Relaxed structures: Li3TlTe3

In Li3TlTe3, one Tl atom in 4 was replaced by Cd, Sn or Hg. All runs used one cell of 28 atoms, in which the atoms and the lattice relaxed.

Cd substituting for Tl in Li3TlTe3 (Pm-3m), 1 in 4, relaxed in r2SCAN (VASP):
{"group": "Im-3m", "cell": {"a": 11.935}, "sites": [["Cd", "2a", 0, 0, 0], ["Li", "24h", 0, 0.2478, 0.2478], ["Te", "12d", 0, 0.25, 0.5], ["Te", "12e", 0, 0, 0.2458], ["Tl", "6b", 0, 0, 0.5]]}

Cd substituting for Tl in Li3TlTe3 (Pm-3m), 1 in 4, relaxed in PBEsol (GPAW):
{"group": "Im-3m", "cell": {"a": 11.793}, "sites": [["Cd", "2a", 0, 0, 0], ["Li", "24h", 0, 0.2489, 0.2489], ["Te", "12d", 0, 0.25, 0.5], ["Te", "12e", 0, 0, 0.2447], ["Tl", "6b", 0, 0, 0.5]]}

Sn substituting for Tl in Li3TlTe3 (Pm-3m), 1 in 4, relaxed in r2SCAN (VASP):
{"group": "Im-3m", "cell": {"a": 11.972}, "sites": [["Li", "24h", 0, 0.2498, 0.2498], ["Sn", "2a", 0, 0, 0], ["Te", "12d", 0, 0.25, 0.5], ["Te", "12e", 0, 0, 0.2427], ["Tl", "6b", 0, 0, 0.5]]}

Sn substituting for Tl in Li3TlTe3 (Pm-3m), 1 in 4, relaxed in PBEsol (GPAW):
{"group": "Im-3m", "cell": {"a": 11.831}, "sites": [["Li", "24h", 0, 0.2498, 0.2498], ["Sn", "2a", 0, 0, 0], ["Te", "12d", 0, 0.25, 0.5], ["Te", "12e", 0, 0, 0.2445], ["Tl", "6b", 0, 0, 0.5]]}

Hg substituting for Tl in Li3TlTe3 (Pm-3m), 1 in 4, relaxed in r2SCAN (VASP):
{"group": "Im-3m", "cell": {"a": 11.932}, "sites": [["Hg", "2a", 0, 0, 0], ["Li", "24h", 0, 0.2484, 0.2484], ["Te", "12d", 0, 0.25, 0.5], ["Te", "12e", 0, 0, 0.2451], ["Tl", "6b", 0, 0, 0.5]]}

Hg substituting for Tl in Li3TlTe3 (Pm-3m), 1 in 4, relaxed in PBEsol (GPAW):
{"group": "Im-3m", "cell": {"a": 11.796}, "sites": [["Hg", "2a", 0, 0, 0], ["Li", "24h", 0, 0.2494, 0.2494], ["Te", "12d", 0, 0.25, 0.5], ["Te", "12e", 0, 0, 0.2449], ["Tl", "6b", 0, 0, 0.5]]}
